Relaxed structures: Pnma PdGe(111) on R-3m Y2C(0001)

2 cells of PdGe(111) on 8 of Y2C(0001), with [01-1] along [1-210]; the film is strained by +0.1% and −4.4% in the plane and +2.2% along its normal. The learned potential PET-MAD placed the film on the substrate, for up to three pairs of terminations. DFT then relaxed up to 6 Å on each side of the interface, with the rest of the substrate held and the rest of the film rigid, and the same atoms of each slab alone.

The interface (16 C, 40 Ge, 40 Pd and 32 Y atoms), relaxed in r2SCAN+rVV10:
128
Lattice="-7.2204 0 0 3.6102 -12.506 0 0 0 38.4" pbc="T T F"
Y -3.593 -10.409 7.468
Y 0.017 -10.409 7.468
Y -1.788 -7.283 7.468
Y 1.822 -7.283 7.468
Y -3.593 -4.156 7.468
Y 0.017 -4.156 7.468
Y -5.398 -1.03 7.468
Y -1.788 -1.03 7.468
C -1.791 -11.45 8.762
C 1.819 -11.45 8.762
C -3.596 -8.323 8.762
C 0.014 -8.323 8.762
C -5.401 -5.197 8.762
C -1.791 -5.197 8.762
C -3.596 -2.07 8.762
C 0.014 -2.07 8.762
Y -3.59 -12.493 10.147
Y 0.02 -12.493 10.147
Y -1.785 -9.367 10.147
Y 1.825 -9.367 10.147
Y -3.59 -6.24 10.147
Y 0.02 -6.24 10.147
Y -5.396 -3.114 10.147
Y -1.785 -3.114 10.147
Y 1.835 -11.497 13.546
Y -3.553 -2.131 13.546
Y -1.805 -11.483 13.59
Y -3.684 -8.391 13.614
Y -0.108 -8.374 13.589
Y -5.46 -5.254 13.573
Y -1.852 -5.259 13.599
Y 0.065 -2.118 13.563
C 1.717 -9.433 14.843
C -3.561 -0.055 14.77
C -3.682 -6.283 14.853
C -0.103 -6.276 14.908
C -5.37 -3.171 14.89
C -1.723 -3.177 14.867
C -7.16 -0.019 14.864
C -1.898 -9.393 14.954
Y -0.04 -10.472 16.213
Y 1.614 -7.352 16.216
Y -1.672 -1.102 16.197
Y -2.017 -7.378 16.339
Y -3.611 -4.175 16.279
Y 0.049 -4.184 16.27
Y -5.24 -1.096 16.261
Y -3.678 -10.52 16.387
Pd 1.009 -12.116 18.373
Pd -4.53 -5.877 18.372
Ge -4.249 -8.327 18.505
Ge -3.081 -2.058 18.531
Ge -1.382 -11.704 18.649
Ge -6.714 -1.226 18.734
Pd 0.732 -9.438 18.864
Ge -0.765 -7.558 18.996
Ge 0.458 -5.323 19.03
Pd -5.244 -3.224 18.967
Pd -0.898 -3.294 19.077
Pd -2.279 -9.614 19.271
Ge 2.773 -10.91 19.549
Ge -2.848 -4.633 19.514
Pd -2.96 -7.081 20.341
Pd -1.299 -0.853 20.411
Pd -4.316 -0.936 20.475
Pd 1.263 -7.251 20.597
Ge 0.86 -9.643 21.387
Ge -4.541 -3.33 21.4
Pd 0.562 -4.664 21.61
Pd -1.286 -10.953 21.684
Ge -0.89 -6.763 21.816
Ge -6.392 -0.524 21.8
Ge -2.741 -9.008 21.85
Ge -0.93 -2.756 21.872
Pd -2.405 -4.817 22.029
Pd 2.965 -11.078 22.083
Ge 0.783 -12.349 22.204
Ge -4.538 -6.09 22.23
Pd 2.324 -8.482 23.064
Pd -3.098 -2.221 23.072
Pd -0.597 -8.708 23.371
Pd -6.02 -2.461 23.38
Ge -0.903 -11.104 24.202
Ge 0.902 -4.851 24.202
Pd -3.054 -12.389 24.427
Pd -1.249 -6.136 24.427
Ge 2.712 -10.439 24.585
Ge -2.755 -8.197 24.616
Ge -2.704 -4.186 24.585
Ge -0.95 -1.944 24.616
Pd 1.206 -12.498 24.776
Pd -4.21 -6.245 24.776
Ge 0.86 -7.532 24.998
Ge -4.555 -1.278 24.998
Pd 0.575 -9.9 25.832
Pd -4.84 -3.647 25.832
Pd -2.379 -10.152 26.101
Pd -0.574 -3.899 26.101
Ge -0.871 -6.271 26.965
Ge -6.286 -0.018 26.965
Pd -3.018 -7.558 27.125
Pd -1.212 -1.305 27.125
Ge 0.92 -11.855 27.404
Ge 2.712 -9.607 27.401
Ge -4.495 -5.602 27.404
Ge -2.703 -3.353 27.401
Pd 1.222 -7.673 27.551
Pd -4.193 -1.42 27.551
Ge -0.924 -8.985 27.741
Ge -6.34 -2.732 27.741
Pd -1.24 -11.361 28.585
Pd 0.565 -5.108 28.585
Pd 3.047 -11.578 28.838
Pd -2.368 -5.325 28.838
Ge -2.6 -7.716 29.706
Ge -0.795 -1.463 29.706
Pd 2.546 -9.052 29.907
Pd -2.869 -2.799 29.907
Pd -0.374 -9.066 30.108
Pd -5.789 -2.813 30.108
Ge 0.971 -11.123 30.247
Ge -4.445 -4.87 30.247
Ge 1.323 -6.996 30.286
Ge -4.093 -0.743 30.286
Ge -2.554 -10.291 30.609
Ge -0.749 -4.038 30.609
Pd -0.907 -6.43 30.918
Pd -6.322 -0.177 30.918

The strained slab of Pnma PdGe(111) alone (40 Ge and 40 Pd atoms), relaxed in r2SCAN+rVV10:
80
Lattice="-7.2204 0 0 3.6102 -12.506 0 0 0 25.92" pbc="T T F"
Pd 0.859 -12.29 6.606
Pd -4.557 -6.037 6.606
Ge -4.733 -8.431 6.949
Ge -2.928 -2.178 6.949
Ge -1.368 -11.648 7.213
Ge 0.437 -5.395 7.213
Ge -0.96 -7.564 7.337
Ge -6.376 -1.311 7.337
Pd 0.332 -9.663 7.479
Pd -5.084 -3.41 7.479
Ge 2.609 -10.992 7.729
Pd -2.55 -9.594 7.657
Ge -2.806 -4.739 7.729
Pd -0.745 -3.341 7.657
Pd -3.08 -7.077 8.695
Pd -1.275 -0.824 8.695
Pd 1.209 -7.307 8.954
Pd -4.206 -1.054 8.954
Ge 0.888 -9.675 9.842
Ge -4.527 -3.422 9.842
Pd -1.265 -10.971 10.019
Pd 0.54 -4.718 10.019
Ge -0.953 -6.785 10.148
Ge -6.369 -0.532 10.148
Ge -2.757 -9.038 10.162
Ge -0.952 -2.785 10.162
Pd 2.985 -11.085 10.388
Pd -2.43 -4.832 10.388
Ge 0.841 -12.364 10.583
Ge -4.575 -6.111 10.583
Pd 2.336 -8.497 11.459
Pd -3.079 -2.244 11.459
Pd -0.612 -8.72 11.723
Pd -6.027 -2.467 11.723
Ge -0.895 -11.123 12.562
Ge 0.91 -4.87 12.562
Pd -3.046 -12.407 12.787
Pd -1.241 -6.154 12.787
Ge 2.72 -10.457 12.945
Ge -2.696 -4.205 12.945
Ge -2.747 -8.216 12.976
Ge -0.942 -1.962 12.976
Pd -4.202 -6.264 13.136
Pd -2.397 -0.011 13.136
Ge 0.868 -7.55 13.358
Ge -4.547 -1.297 13.358
Pd 0.584 -9.919 14.193
Pd -4.832 -3.666 14.193
Pd -2.371 -10.17 14.461
Pd -0.566 -3.917 14.461
Ge -0.862 -6.29 15.325
Ge -6.278 -0.037 15.325
Pd -3.009 -7.576 15.486
Pd -1.204 -1.323 15.486
Ge 0.928 -11.873 15.764
Ge 2.72 -9.625 15.761
Ge -4.487 -5.62 15.764
Ge -2.695 -3.372 15.761
Pd 1.23 -7.692 15.911
Pd -4.185 -1.439 15.911
Ge -0.916 -9.003 16.101
Ge -6.332 -2.75 16.101
Pd -1.232 -11.38 16.945
Pd 0.573 -5.127 16.945
Pd 3.056 -11.596 17.198
Pd -2.36 -5.343 17.198
Ge -2.592 -7.735 18.066
Ge -0.787 -1.482 18.066
Pd 2.554 -9.071 18.267
Pd -2.861 -2.818 18.267
Pd -0.366 -9.085 18.468
Pd -5.781 -2.832 18.468
Ge 0.979 -11.142 18.607
Ge 1.331 -7.014 18.646
Ge -4.437 -4.889 18.607
Ge -4.085 -0.761 18.646
Ge -2.546 -10.31 18.968
Ge -0.741 -4.057 18.968
Pd -0.899 -6.449 19.278
Pd -6.314 -0.196 19.278

The interface (16 C, 40 Ge, 40 Pd and 32 Y atoms), relaxed in r2SCAN+rVV10:
128
Lattice="-7.2204 0 0 3.6102 -12.506 0 0 0 38.4" pbc="T T F"
Y -3.593 -10.409 7.327
Y 0.017 -10.409 7.327
Y -1.788 -7.283 7.327
Y 1.822 -7.283 7.327
Y -3.593 -4.156 7.327
Y 0.017 -4.156 7.327
Y -5.398 -1.03 7.327
Y -1.788 -1.03 7.327
C -1.791 -11.45 8.621
C 1.819 -11.45 8.621
C -3.596 -8.323 8.621
C 0.014 -8.323 8.621
C -5.401 -5.197 8.621
C -1.791 -5.197 8.621
C -3.596 -2.07 8.621
C 0.014 -2.07 8.621
Y -3.59 -12.493 10.006
Y 0.02 -12.493 10.006
Y -1.785 -9.367 10.006
Y 1.825 -9.367 10.006
Y -3.59 -6.24 10.006
Y 0.02 -6.24 10.006
Y -5.396 -3.114 10.006
Y -1.785 -3.114 10.006
Y -1.821 -11.458 13.425
Y 1.813 -11.46 13.417
Y -3.613 -2.122 13.373
Y 0.01 -2.11 13.369
Y -3.586 -8.374 13.504
Y 0.003 -8.364 13.514
Y -1.794 -5.26 13.475
Y -5.383 -5.248 13.472
C -3.636 -0.048 14.642
C -5.395 -3.151 14.714
C -1.799 -3.157 14.676
C -0.004 -0.05 14.678
C -1.795 -9.406 14.798
C 1.813 -9.418 14.764
C -3.577 -6.26 14.75
C 0.014 -6.271 14.809
Y -1.82 -1.096 16.015
Y 0.01 -10.563 16.126
Y 1.862 -7.32 16.127
Y 0.012 -4.09 16.092
Y -5.435 -1.073 16.055
Y -3.614 -10.517 16.216
Y -1.793 -7.312 16.226
Y -3.593 -4.079 16.207
Ge 1.75 -11.906 18.283
Ge -3.851 -5.989 18.431
Ge -1.803 -11.49 18.457
Ge -3.864 -8.629 18.518
Ge -5.568 -2.975 18.54
Ge -0.367 -9.134 18.637
Ge -1.87 -2.554 18.608
Pd -3.915 -0.98 18.564
Ge -0.217 -5.21 18.709
Pd 0.15 -1.01 18.771
Pd 1.111 -7.232 18.896
Pd -1.808 -7.291 19.222
Pd -3.892 -10.82 19.835
Pd -2.305 -4.634 19.992
Pd 0.27 -11.101 20.155
Pd -5.198 -4.843 20.257
Ge -3.643 -0.959 21.052
Ge 1.839 -7.277 21.189
Pd -5.796 -2.251 21.187
Pd -0.317 -8.554 21.313
Ge -1.85 -10.609 21.403
Ge -0.115 -4.324 21.407
Ge -0.036 -0.292 21.36
Pd -1.53 -2.327 21.475
Pd -3.275 -8.615 21.599
Ge -1.797 -6.56 21.581
Ge 1.82 -9.962 21.785
Ge -3.694 -3.608 21.848
Pd 1.442 -12.329 22.701
Pd -3.97 -6.029 22.733
Pd 0.332 -6.277 23.009
Pd -5.115 -0.048 22.98
Ge 0.016 -8.683 23.815
Ge -5.399 -2.43 23.815
Pd -2.135 -9.967 24.039
Pd -0.33 -3.714 24.039
Ge -3.641 -12.028 24.229
Ge -3.59 -8.017 24.198
Ge -1.836 -5.775 24.229
Ge -1.785 -1.764 24.198
Pd 2.124 -10.077 24.389
Pd -3.291 -3.823 24.389
Ge -0.026 -11.363 24.611
Ge -5.442 -5.11 24.611
Pd 1.494 -7.479 25.445
Pd -3.921 -1.226 25.445
Pd -1.437 -7.696 25.752
Pd 0.368 -1.442 25.752
Ge -1.738 -10.081 26.58
Ge 0.066 -3.828 26.58
Pd -3.902 -11.355 26.773
Pd -2.097 -5.102 26.773
Ge 1.831 -9.407 27.028
Ge -3.592 -7.154 26.967
Ge -3.584 -3.154 27.028
Ge -1.786 -0.901 26.967
Pd 0.335 -11.471 27.151
Pd -5.081 -5.218 27.151
Ge 0.018 -6.548 27.353
Ge -5.398 -0.295 27.353
Pd -0.305 -8.928 28.271
Pd -5.721 -2.675 28.271
Pd -3.202 -9.098 28.406
Pd -1.397 -2.845 28.406
Ge -3.53 -11.513 29.327
Ge -1.724 -5.26 29.327
Pd -3.83 -6.596 29.444
Pd -2.025 -0.343 29.444
Ge 0.156 -10.883 29.843
Ge 1.898 -8.546 29.797
Pd 0.394 -6.625 29.774
Ge -5.259 -4.63 29.843
Ge -3.517 -2.293 29.797
Pd -5.021 -0.372 29.774
Ge -1.779 -7.858 30.279
Ge 0.026 -1.605 30.279
Pd -1.98 -10.225 30.699
Pd -0.175 -3.972 30.699
Pd 2.261 -10.521 31.063
Pd -3.154 -4.268 31.063

The strained slab of Pnma PdGe(111) alone (40 Ge and 40 Pd atoms), relaxed in r2SCAN+rVV10:
80
Lattice="-7.2204 0 0 3.6102 -12.506 0 0 0 25.92" pbc="T T F"
Ge 1.635 -12.19 6.546
Ge -3.781 -5.937 6.546
Ge -1.841 -11.322 6.858
Ge -0.287 -9.184 6.877
Ge -0.036 -5.069 6.858
Ge -5.702 -2.931 6.877
Pd 1.255 -7.203 7.016
Pd -4.16 -0.95 7.016
Pd -1.612 -7.169 7.214
Pd 0.193 -0.916 7.214
Ge -3.736 -8.545 7.262
Ge -1.931 -2.292 7.262
Pd -4.011 -10.841 8.136
Pd -2.206 -4.588 8.136
Pd 0.317 -11.102 8.497
Pd -5.099 -4.849 8.497
Ge 1.799 -7.24 9.38
Ge -3.616 -0.987 9.38
Pd -0.376 -8.517 9.585
Pd -5.792 -2.264 9.585
Ge -1.871 -10.588 9.664
Ge -1.864 -6.563 9.653
Ge -0.066 -4.335 9.664
Ge -0.059 -0.31 9.653
Pd -3.322 -8.632 9.947
Pd -1.517 -2.378 9.947
Ge 1.759 -9.908 10.094
Ge -3.656 -3.655 10.094
Pd 1.443 -12.289 11
Pd -3.972 -6.036 11
Pd 0.3 -6.261 11.251
Pd -5.115 -0.007 11.251
Ge 0.012 -8.665 12.098
Ge -5.403 -2.412 12.098
Pd -2.139 -9.949 12.323
Pd -0.334 -3.696 12.323
Ge -3.645 -12.011 12.512
Ge -3.594 -8 12.481
Ge -1.84 -5.758 12.512
Ge -1.789 -1.747 12.481
Pd 2.12 -10.059 12.672
Pd -3.295 -3.806 12.672
Ge -0.03 -11.345 12.894
Ge -5.445 -5.092 12.894
Pd 1.49 -7.461 13.729
Pd -3.925 -1.208 13.729
Pd -1.441 -7.678 14.035
Pd 0.364 -1.425 14.035
Ge -1.742 -10.063 14.864
Ge 0.063 -3.81 14.864
Pd -3.906 -11.337 15.056
Pd -2.101 -5.084 15.056
Ge 1.827 -9.389 15.311
Ge -3.595 -7.136 15.25
Ge -3.588 -3.136 15.311
Ge -1.79 -0.883 15.25
Pd 0.331 -11.453 15.434
Pd -5.085 -5.2 15.434
Ge 0.014 -6.531 15.637
Ge -5.402 -0.278 15.637
Pd -0.309 -8.911 16.554
Pd -5.724 -2.658 16.554
Pd -3.206 -9.081 16.689
Pd -1.401 -2.827 16.689
Ge -3.533 -11.495 17.61
Ge -1.728 -5.242 17.61
Pd -3.834 -6.578 17.728
Pd -2.029 -0.325 17.728
Ge 0.152 -10.866 18.127
Ge 1.895 -8.529 18.081
Pd 0.39 -6.607 18.058
Ge -5.263 -4.613 18.127
Ge -3.521 -2.276 18.081
Pd -5.025 -0.354 18.058
Ge -1.783 -7.84 18.562
Ge 0.022 -1.587 18.562
Pd -1.984 -10.207 18.983
Pd -0.179 -3.954 18.983
Pd 2.257 -10.504 19.346
Pd -3.158 -4.251 19.346

The interface (16 C, 40 Ge, 40 Pd and 32 Y atoms), relaxed in r2SCAN+rVV10:
128
Lattice="-7.2204 0 0 3.6102 -12.506 0 0 0 38.4" pbc="T T F"
Y -3.593 -10.409 7.519
Y 0.017 -10.409 7.519
Y -1.788 -7.283 7.519
Y 1.822 -7.283 7.519
Y -3.593 -4.156 7.519
Y 0.017 -4.156 7.519
Y -5.398 -1.03 7.519
Y -1.788 -1.03 7.519
C -1.791 -11.45 8.813
C 1.819 -11.45 8.813
C -3.596 -8.323 8.813
C 0.014 -8.323 8.813
C -5.401 -5.197 8.813
C -1.791 -5.197 8.813
C -3.596 -2.07 8.813
C 0.014 -2.07 8.813
Y -3.59 -12.493 10.198
Y 0.02 -12.493 10.198
Y -1.785 -9.367 10.198
Y 1.825 -9.367 10.198
Y -3.59 -6.24 10.198
Y 0.02 -6.24 10.198
Y -5.396 -3.114 10.198
Y -1.785 -3.114 10.198
Y -1.786 -11.457 13.617
Y 1.812 -11.448 13.565
Y -3.679 -8.334 13.649
Y -5.401 -5.231 13.645
Y -1.791 -5.234 13.62
Y -3.535 -2.114 13.604
Y 0.101 -2.108 13.586
Y -0.062 -8.345 13.659
C -7.176 -0.01 14.798
C 1.71 -9.391 14.939
C -3.615 -6.256 14.886
C -0.005 -6.245 14.929
C -1.696 -3.144 14.91
C -3.559 -0.031 14.906
C -1.86 -9.4 14.975
C -5.332 -3.131 14.978
Y -1.66 -1.017 16.168
Y -3.74 -10.389 16.31
Y -1.96 -7.337 16.336
Y -3.504 -4.15 16.343
Y 0.079 -4.173 16.318
Y -5.254 -1.058 16.323
Y -0.053 -10.473 16.366
Y 1.652 -7.3 16.391
Pd -2.828 -11.896 18.321
Pd -1.212 -5.574 18.359
Pd 1.568 -12.081 18.475
Pd -3.981 -5.87 18.499
Ge -3.935 -8.288 18.647
Ge -2.485 -2.002 18.838
Pd 1.048 -9.437 19.037
Ge -0.491 -7.664 19.228
Ge 1.066 -5.255 19.216
Pd -4.657 -3.248 19.243
Ge -0.6 -11.54 19.282
Ge -6.091 -1.419 19.426
Pd -2.004 -9.564 19.576
Pd -0.407 -3.295 19.664
Ge 2.993 -10.738 19.976
Ge -2.592 -4.489 20.006
Pd -2.631 -7.059 20.662
Pd 1.615 -7.221 20.77
Pd -0.914 -0.784 20.753
Pd -3.834 -0.969 20.872
Ge 1.235 -9.555 21.72
Ge -4.197 -3.325 21.818
Pd -0.88 -10.923 21.983
Pd 0.923 -4.692 21.989
Ge -0.52 -6.782 22.112
Ge -2.351 -8.976 22.169
Ge -0.568 -2.743 22.214
Ge -5.977 -0.489 22.171
Pd -2.034 -4.832 22.444
Pd -3.854 -11.049 22.454
Ge -4.194 -6.105 22.531
Ge 1.193 -12.307 22.585
Pd -4.514 -8.453 23.408
Pd -2.713 -2.195 23.44
Pd -0.235 -8.704 23.722
Pd -5.651 -2.451 23.722
Ge -0.518 -11.074 24.555
Ge 1.287 -4.821 24.555
Pd -2.669 -12.358 24.78
Pd -0.864 -6.105 24.78
Ge -4.124 -10.408 24.938
Ge -2.319 -4.155 24.938
Ge -2.37 -8.166 24.969
Ge -0.565 -1.913 24.969
Pd 1.59 -12.467 25.129
Pd -3.825 -6.214 25.129
Ge 1.245 -7.501 25.351
Ge -4.17 -1.248 25.351
Pd 0.955 -9.903 26.183
Pd -4.46 -3.65 26.183
Pd -1.992 -10.126 26.448
Pd -0.187 -3.873 26.448
Ge -2.305 -12.491 27.339
Ge -0.5 -6.238 27.339
Pd -2.635 -7.523 27.457
Pd -0.83 -1.27 27.457
Ge 1.327 -11.822 27.788
Ge -4.104 -9.596 27.796
Ge -4.089 -5.569 27.788
Ge -2.299 -3.343 27.796
Pd 1.621 -7.648 27.852
Pd -3.794 -1.395 27.852
Ge -0.54 -8.94 28.089
Ge -5.955 -2.686 28.089
Pd -0.854 -11.342 28.934
Pd 0.951 -5.089 28.934
Pd -3.755 -11.598 29.278
Pd -1.95 -5.345 29.278
Ge -2.207 -7.663 30.093
Ge -0.401 -1.41 30.093
Pd -4.317 -9.007 30.226
Pd -2.512 -2.754 30.226
Pd -0.016 -9.006 30.45
Pd -5.431 -2.753 30.45
Ge 1.526 -7.013 30.548
Ge -3.89 -0.76 30.548
Ge 1.319 -11.125 30.617
Ge -4.096 -4.872 30.617
Ge -2.209 -10.289 30.869
Ge -0.404 -4.036 30.869

The strained slab of Pnma PdGe(111) alone (40 Ge and 40 Pd atoms), relaxed in r2SCAN+rVV10:
80
Lattice="-7.2204 0 0 3.6102 -12.506 0 0 0 25.92" pbc="T T F"
Pd -2.894 -11.901 6.616
Pd -1.09 -5.648 6.616
Pd 1.481 -12.236 6.932
Pd -3.934 -5.982 6.932
Ge -4.189 -8.362 7.332
Ge -2.385 -2.109 7.332
Ge -0.705 -11.586 7.688
Ge 1.1 -5.333 7.687
Ge -0.604 -7.647 7.783
Ge -6.02 -1.394 7.784
Pd 0.832 -9.598 7.898
Pd -4.584 -3.345 7.898
Pd -2.082 -9.611 8.173
Pd -0.277 -3.358 8.173
Ge 2.972 -10.886 8.335
Ge -2.444 -4.633 8.335
Pd -2.713 -7.093 9.175
Pd -0.908 -0.84 9.176
Pd 1.6 -7.252 9.324
Pd -3.815 -1 9.324
Ge 1.269 -9.614 10.313
Ge -4.147 -3.361 10.313
Pd -0.851 -10.966 10.469
Pd 0.954 -4.713 10.469
Ge -0.54 -6.775 10.602
Ge -5.955 -0.522 10.602
Ge -2.353 -9.031 10.655
Ge -0.548 -2.779 10.656
Pd -3.836 -11.082 10.859
Pd -2.031 -4.83 10.86
Ge 1.223 -12.352 11.037
Ge -4.192 -6.099 11.037
Pd -4.491 -8.464 11.918
Pd -2.686 -2.211 11.918
Pd -0.225 -8.719 12.194
Pd -5.64 -2.465 12.194
Ge -0.508 -11.088 13.027
Ge 1.297 -4.835 13.027
Pd -2.659 -12.373 13.251
Pd -0.854 -6.119 13.251
Ge -4.114 -10.423 13.409
Ge -2.36 -8.181 13.441
Ge -2.309 -4.17 13.409
Ge -0.555 -1.928 13.441
Pd 1.6 -12.482 13.601
Pd -3.815 -6.229 13.601
Ge 1.255 -7.515 13.822
Ge -4.16 -1.262 13.822
Pd 0.965 -9.917 14.654
Pd -4.45 -3.664 14.654
Pd -1.982 -10.141 14.92
Pd -0.177 -3.888 14.92
Ge -0.49 -6.253 15.811
Ge -5.905 0 15.811
Pd -2.625 -7.537 15.929
Pd -0.82 -1.284 15.929
Ge 1.337 -11.837 16.26
Ge -4.094 -9.61 16.267
Pd 1.631 -7.662 16.323
Ge -4.078 -5.584 16.26
Ge -2.289 -3.357 16.267
Pd -3.784 -1.409 16.323
Ge -0.53 -8.954 16.56
Ge -5.945 -2.701 16.56
Pd -0.844 -11.356 17.406
Pd 0.962 -5.103 17.406
Pd -3.744 -11.613 17.75
Pd -1.939 -5.36 17.75
Ge -2.196 -7.677 18.564
Ge -0.391 -1.424 18.564
Pd -4.307 -9.022 18.697
Pd -2.501 -2.769 18.697
Pd -0.006 -9.02 18.921
Pd -5.421 -2.767 18.921
Ge 1.536 -7.028 19.02
Ge -3.88 -0.775 19.02
Ge 1.329 -11.14 19.088
Ge -4.086 -4.887 19.088
Ge -2.199 -10.303 19.34
Ge -0.393 -4.051 19.34
